Relaxed surfaces of LaNO4 (R32)

Miller indices refer to the conventional cell with roughly a = 7.0 Å, c = 16.7 Å. A slab's termination, or an adsorbate's site, needn't be the most stable one. Unless it was free, the lattice is the bulk crystal's, which may come from another functional.

A (10-14) slab (9 La, 9 N and 36 O atoms), relaxed in r2SCAN with the first 18 atoms held:
54
Lattice="6.9522 0 0 0 9.7628 0 0 0 26.7367" pbc="T T F"
O 0 2.85 12.042
O 1.508 0.367 12.064
La 2.31 3.013 12.3
N 4.774 7.707 12.429
O 1.025 5.372 12.733
O 1.922 7.342 12.682
O 5.398 6.818 13.044
O 4.501 8.787 12.993
N 1.298 6.453 13.297
La 5.786 1.384 13.427
O 3.476 1.546 13.684
O 4.985 4.029 13.663
O 0.943 6.639 14.48
O 3.108 4.604 14.577
N 4.357 4.604 14.577
O 0 9.486 14.577
La 2.332 9.486 14.577
O 0.943 2.57 14.673
O 1.207 2.664 7.86
O 3.853 7.008 8.684
N 1.423 2.952 9.016
La 5.626 8.05 9.078
O 4.761 0.705 9.155
O 5.244 2.801 9.29
O 1.058 4.118 9.47
N 4.82 1.758 9.817
O 1.981 2.172 9.819
O 6.841 6.481 10.031
La 2.302 6.292 10.102
O 1.448 8.982 10.219
O 4.453 1.762 11.024
La 5.819 4.608 11.089
O 3.51 4.699 11.185
O 4.398 7.519 11.249
N 0.87 9.545 11.16
O 6.562 9.538 11.219
O 4.986 5.192 15.479
O 3.559 7.69 15.52
La 5.833 7.903 15.818
N 1.307 2.623 15.876
O 5.416 2.382 16.052
O 4.46 0.449 16.339
O 1.855 1.655 16.408
O 1.1 3.68 16.534
N 4.82 1.548 16.814
La 2.323 6.178 16.751
O 1.524 8.602 17.085
O 6.905 6.238 17.242
La 5.738 4.472 17.824
O 6.574 9.306 17.871
O 4.616 1.854 17.988
O 3.848 5.329 18.099
N 0.838 9.073 18.083
O 1.371 9.259 19.151

A (10-14) slab (9 La, 9 N and 36 O atoms), relaxed in r2SCAN with the first 22 atoms held:
54
Lattice="6.9522 0 0 0 9.7628 0 0 0 25.6593" pbc="T T F"
O 5.398 2.529 10.935
O 4.501 0.56 10.986
O 1.025 3.975 11.246
O 1.922 2.006 11.298
N 4.774 1.641 11.55
La 2.31 6.335 11.68
O 0 6.497 11.937
O 1.508 8.98 11.916
O 4.419 1.827 12.733
O 3.476 4.674 12.83
La 5.808 4.674 12.83
N 0.88 9.555 12.83
O 6.585 9.555 12.83
O 4.419 7.521 12.926
O 1.508 0.367 13.743
O 0 2.85 13.722
La 2.31 3.013 13.979
N 4.774 7.707 14.109
O 1.025 5.372 14.413
O 1.922 7.342 14.362
O 5.398 6.818 14.724
O 4.501 8.787 14.673
O 6.841 7.053 6.853
N 6.218 8.042 6.926
O 5.082 7.854 7.823
O 4.418 9.095 7.954
La 5.573 1.468 8.443
O 4.936 4.195 8.453
O 3.517 1.591 8.601
O 6.938 9.511 9.339
N 4.386 4.796 9.381
O 0.872 2.661 9.526
O 3.157 4.848 9.511
La 2.34 9.703 9.467
O 5.129 5.389 10.252
O 3.386 7.802 10.317
La 5.693 7.939 10.557
N 1.269 2.885 10.673
N 1.269 6.462 14.986
La 5.693 1.408 15.103
O 3.386 1.545 15.342
O 5.129 3.958 15.407
O 3.157 4.499 16.148
O 0.872 6.686 16.134
La 2.34 9.408 16.192
N 4.386 4.551 16.279
O 6.938 9.6 16.321
O 3.517 7.757 17.059
O 4.936 5.153 17.206
La 5.573 7.879 17.216
O 4.418 0.252 17.705
O 5.082 1.493 17.836
N 6.218 1.305 18.733
O 6.841 2.294 18.806

A (01-12) slab (9 La, 9 N and 36 O atoms), relaxed in r2SCAN with the first 20 atoms held:
54
Lattice="6.8542 0 0 0 6.9522 0 0 0 30.1441" pbc="T T F"
O 1.766 2.451 12.563
O 4.526 5.444 12.7
O 0.197 0 13.294
O 3.624 0.368 13.294
La 0.197 4.62 13.294
N 3.624 6.072 13.294
O 2.722 5.444 13.887
O 5.483 2.451 14.024
La 1.38 1.166 14.931
N 4.941 2.178 15.116
O 1.126 3.476 15.099
O 3.762 2.533 15.326
O 5.201 5.03 15.476
O 5.574 1.554 15.992
O 0.159 6.009 16.142
O 2.794 0 16.369
N 5.834 5.654 16.352
La 2.54 4.642 16.537
O 5.292 5.927 17.444
O 1.198 1.968 17.581
O 5.795 0.733 7.196
O 1.061 1.106 7.45
N 6.742 1.235 7.852
La 3.53 1.249 8.485
O 3.87 3.302 8.608
O 6.494 1.878 8.899
O 2.133 5.755 9.107
O 4.563 0.063 10.109
La 4.647 4.659 10.146
N 1.472 5.591 10.14
O 0.273 5.967 10.2
O 1.798 1.446 10.653
O 2.008 5.048 11.143
O 3.55 2.508 11.358
N 2.375 2.133 11.523
O 6.148 3.478 11.467
La 5.999 1.186 11.571
La 3.679 1.128 18.199
N 0.305 2.591 18.189
O 3.688 3.438 18.181
O 0.298 3.84 18.181
O 6.273 1.958 18.797
O 2.118 5.95 18.922
La 4.893 4.669 19.743
O 4.675 0.047 19.994
N 1.687 5.587 20.062
O 0.512 5.872 20.38
O 2.017 1.512 20.757
O 2.429 4.966 20.831
O 5.544 3.25 21.262
La 5.976 1.218 21.404
N 2.317 1.242 21.961
O 3.486 1.25 22.361
O 1.383 0.967 22.757

A (10-14) slab (15 La, 15 N and 60 O atoms), relaxed in r2SCAN with the first 36 atoms held:
90
Lattice="6.9522 0 0 0 9.7628 0 0 0 33.5895" pbc="T T F"
La 5.786 1.384 13.427
O 3.476 1.546 13.684
O 4.985 4.029 13.663
O 0.943 6.639 14.48
O 3.108 4.604 14.577
N 4.357 4.604 14.577
O 0 9.486 14.577
La 2.332 9.486 14.577
O 0.943 2.57 14.673
O 4.985 5.179 15.49
O 3.476 7.663 15.469
La 5.786 7.825 15.726
N 1.298 2.756 15.856
O 5.398 2.391 16.109
O 4.501 0.422 16.16
O 1.025 3.837 16.42
O 1.922 1.867 16.471
N 4.774 1.502 16.724
La 2.31 6.196 16.853
O 0 6.358 17.111
O 1.508 8.842 17.089
O 4.419 1.688 17.907
O 3.476 4.535 18.003
La 5.808 4.535 18.003
N 0.88 9.417 18.003
O 6.585 9.417 18.003
O 4.419 7.382 18.099
O 1.508 0.229 18.917
O 0 2.712 18.895
La 2.31 2.874 19.152
N 4.774 7.568 19.282
O 1.922 7.203 19.535
O 1.025 5.234 19.586
O 4.501 8.649 19.846
O 5.398 6.679 19.897
N 1.298 6.314 20.15
O 1.243 2.737 7.821
O 3.852 7.001 8.732
N 1.445 2.98 8.989
O 4.8 0.712 9.144
La 5.624 8.048 9.114
O 5.263 2.811 9.296
O 1.075 4.125 9.486
N 4.847 1.761 9.811
O 1.996 2.167 9.768
La 2.298 6.299 10.144
O 6.826 6.477 10.063
O 1.389 8.964 10.097
O 4.473 1.751 11.019
La 5.824 4.609 11.113
N 0.911 9.522 11.1
O 3.518 4.695 11.197
O 4.369 7.614 11.319
O 6.612 9.543 11.26
O 1.65 0.297 11.951
O 0.01 2.841 12.048
La 2.33 2.961 12.253
N 4.778 7.744 12.497
O 1.007 5.423 12.689
O 1.902 7.391 12.695
O 5.421 6.83 13.041
O 4.525 8.794 13.116
N 1.281 6.483 13.294
La 5.79 1.246 20.279
O 4.932 3.853 20.423
O 3.463 1.4 20.557
O 0.944 6.502 21.337
O 3.134 4.48 21.437
N 4.381 4.451 21.365
O 6.95 9.354 21.42
O 0.932 2.56 21.549
La 2.342 9.367 21.49
O 5.082 5.015 22.229
O 3.56 7.549 22.385
La 5.829 7.75 22.636
N 1.301 2.547 22.748
O 5.43 2.234 22.893
O 4.447 0.315 23.187
O 1.822 1.547 23.247
O 1.123 3.58 23.452
La 2.297 6.055 23.597
N 4.815 1.413 23.657
O 1.528 8.485 23.955
O 6.883 6.119 24.087
La 5.731 4.338 24.648
O 6.552 9.165 24.699
O 4.603 1.731 24.825
O 3.839 5.179 24.902
N 0.812 8.95 24.937
O 1.321 9.145 26.016
